Relaxed surfaces of MoTeSe (P21/c)

Miller indices refer to the conventional cell with roughly a = 14.5 Å, b = 7.1 Å, c = 13.9 Å, beta = 93.5°. A slab's termination, or an adsorbate's site, needn't be the most stable one. Unless it was free, the lattice is the bulk crystal's, which may come from another functional.

A (001) slab (20 Mo, 20 Se and 20 Te atoms), relaxed in r2SCAN+rVV10:
60
Lattice="7.1021 0 0 0 14.568 0 0 0 25.3041" pbc="T T F"
Se 7.035 0.034 7.324
Se 5.619 2.942 7.293
Se 4.198 5.868 7.286
Se 2.777 8.794 7.309
Se 1.354 11.704 7.332
Te 3.539 0.079 7.601
Te 2.125 2.984 7.574
Te 0.711 5.906 7.569
Te 6.39 8.834 7.591
Te 4.963 11.745 7.612
Mo 5.728 1.214 9.078
Mo 4.317 4.12 9.051
Mo 2.902 7.037 9.057
Mo 1.477 9.954 9.086
Mo 0.046 12.87 9.101
Mo 7.049 3.701 9.224
Mo 5.632 6.616 9.222
Mo 1.36 0.79 9.256
Mo 4.212 9.524 9.251
Mo 2.785 12.44 9.271
Te 3.551 1.938 10.724
Te 2.136 4.835 10.71
Te 0.72 7.725 10.719
Te 6.401 10.64 10.748
Te 4.974 13.579 10.75
Se 0.058 1.976 11.009
Se 5.747 4.876 10.983
Se 4.332 7.77 11.002
Se 2.91 10.685 11.028
Se 1.483 13.624 11.032
Se 3.609 0.505 14.295
Se 5.034 3.426 14.272
Se 6.461 6.364 14.276
Se 0.781 9.279 14.302
Se 2.196 12.174 14.321
Te 0 0.543 14.58
Te 1.423 3.47 14.554
Te 2.85 6.409 14.556
Te 4.272 9.324 14.585
Te 5.687 12.214 14.594
Mo 4.911 1.691 16.048
Mo 6.336 4.609 16.033
Mo 0.661 7.525 16.053
Mo 2.081 10.433 16.082
Mo 3.498 13.348 16.08
Mo 2.177 1.267 16.226
Mo 3.597 4.179 16.203
Mo 5.028 7.095 16.218
Mo 6.454 10.013 16.247
Mo 0.766 12.929 16.253
Te 7.09 2.402 17.703
Te 1.412 5.304 17.692
Te 2.839 8.215 17.713
Te 4.262 11.143 17.735
Te 5.676 14.065 17.73
Se 3.484 2.448 17.981
Se 4.905 5.345 17.972
Se 6.328 8.255 17.996
Se 0.647 11.181 18.018
Se 2.068 14.107 18.011
